Relaxed structures from a DFT study of interstitial H in amorphous Ga-Zn oxide (Ga:Zn = 1:1)

They can include metastable forms and reference structures, such as a clean host or a free molecule. Learned potentials proposed many of the starting structures, and made any amorphous part.

A periodic cell (Ga36O90Zn36), relaxed in r2SCAN:
162
Lattice="12.65 0 0 0 12.65 0 0 0 12.65" pbc="T T T"
O 5.395 3.431 0.112
O 7.861 7.164 0.109
O 7.165 10 0.165
Zn 10.65 0.125 0.403
O 10.156 9.191 0.362
O 5.597 0.462 0.469
Ga 6.497 8.325 0.608
O 11.164 6.545 0.739
Ga 3.907 12.307 0.705
Ga 9.23 3.13 0.81
O 4.263 10.51 0.936
Zn 7.038 11.845 0.924
Ga 3.945 4.222 0.952
O 10.656 1.953 1.052
Ga 6.144 2.106 1.132
O 2.575 2.97 1.13
Zn 9.517 7.476 1.097
Zn 2.542 9.455 1.163
Zn 11.682 9.851 1.237
O 0.892 10.58 1.225
O 1.136 5.848 1.333
O 7.873 2.201 1.743
O 9.611 4.547 1.906
Ga 12.041 5.577 2.028
O 11.289 11.797 1.989
O 4.003 5.616 2.124
O 0.583 1.155 2.298
O 3.321 0.268 2.355
O 6.153 8.305 2.422
Ga 0.455 11.954 2.391
Ga 2.344 1.796 2.523
Ga 11.683 2.219 2.505
Ga 2.362 6.399 2.555
O 5.217 2.442 2.731
O 2.397 8.239 2.661
O 12.358 3.898 2.811
O 6.469 11.916 2.858
Zn 5.487 6.574 3.006
O 9.127 7.21 3.023
O 11.684 9.199 3.112
Zn 5.282 10.126 3.08
O 6.746 5.085 3.233
Ga 8.603 5.359 3.177
Zn 5.028 0.493 3.309
O 8.845 10.057 3.526
Zn 10.437 11.028 3.522
Zn 8.528 1.857 3.605
O 11.807 6.42 3.707
Zn 0.901 9.267 3.741
Ga 10.677 7.886 3.914
Zn 7.697 8.528 3.886
Ga 6.001 3.566 4.003
O 0.974 11.244 3.995
O 9.075 0.099 4.13
O 10.628 2.189 4.072
O 2.267 2.433 4.222
O 2 5.61 4.198
O 3.727 10.324 4.191
Ga 7.731 11.389 4.249
Zn 1.046 3.878 4.297
Zn 3.379 8.528 4.632
O 6.511 9.937 4.675
Zn 10.935 4.094 4.783
O 9.19 4.75 4.792
O 4.62 6.972 4.788
O 7.213 2.551 4.964
O 4.492 0.751 5.177
O 4.604 3.811 5.212
Zn 0.486 6.485 5.228
O 1.531 8.26 5.304
O 11.163 11.601 5.261
Ga 10.583 0.773 5.359
Zn 3.524 5.436 5.407
O 7.52 7.299 5.369
Ga 3.573 2.309 5.525
Zn 3.54 11.592 5.617
Ga 0.383 11.825 5.644
O 12.537 4.421 5.733
O 10.604 8.39 5.699
Zn 6.298 1.013 5.924
O 12.468 1.041 5.972
O 7.314 12.053 6.085
Zn 8.468 5.861 6.187
Ga 5.933 6.981 6.15
Zn 6.239 10.227 6.512
Zn 10.826 10.165 6.61
O 1.976 12.343 6.553
O 9.596 1.224 6.859
O 2.591 2.524 7.116
Zn 7.175 3.464 7.12
O 6.613 5.372 7.056
Zn 1.035 8.585 7.142
O 0.189 10.45 7.083
O 4.585 10.96 7.09
Ga 1.183 1.265 7.217
O 12.592 6.847 7.174
O 3.112 5.609 7.26
Ga 10.832 7.393 7.264
O 9.867 5.888 7.436
O 5.154 8.015 7.408
Ga 8.567 12.414 7.414
O 6.051 1.993 7.545
Zn 12.604 4.86 7.594
O 9.537 10.936 7.75
O 7.103 9.744 8.132
Ga 2.962 4.067 8.276
Zn 3.464 7.265 8.258
Zn 10.05 2.228 8.483
O 10.408 8.628 8.538
Ga 1.043 11.264 8.575
O 8.496 3.5 8.714
O 2.114 8.548 8.697
O 0.496 0.462 8.789
Ga 8.763 9.52 8.845
Ga 4.374 11.089 8.849
O 11.346 3.762 8.852
O 1.271 4.222 8.907
Zn 5.901 5.423 8.876
O 7.854 0.229 9.056
Ga 6.257 1.136 9.148
Zn 9.817 5 9.117
Ga 6.023 8.508 9.086
O 4.502 4.132 9.248
O 2.663 11.56 9.346
O 4.934 6.938 9.679
O 5.01 12.619 9.691
O 10.432 0.976 9.873
O 7.694 8.064 9.869
O 4.937 9.738 9.958
O 0.344 10.31 10.008
Zn 11.266 9.453 10.15
Ga 0.022 3.723 10.165
Zn 3.237 0.49 10.309
Ga 12.134 0.728 10.39
O 9.449 10.346 10.447
O 6.304 2.417 10.489
Ga 7.778 3.518 10.477
O 7.074 5.236 10.462
Ga 1.417 8.59 10.455
Zn 9.09 12.424 10.483
O 9.863 6.167 10.673
O 3.18 2.321 10.752
Ga 4.671 3.336 10.934
Ga 8.104 6.678 10.985
O 2.338 7.037 11.004
O 12.303 7.994 10.951
O 0.295 2.216 11.13
Ga 4.11 6.695 11.3
O 12.571 5.043 11.408
Ga 11.454 6.498 11.564
O 9.025 3.246 11.698
Zn 4.273 9.689 11.726
O 2.295 9.606 11.812
O 12.073 12.229 11.805
O 3.603 4.974 11.905
Zn 1.105 11.214 11.864
Zn 1.604 5.661 12.102
O 2.519 0.049 12.2
Zn 1.903 2.021 12.181
Ga 8.898 10.219 12.224
O 4.916 7.903 12.421
O 8.84 12.097 12.493
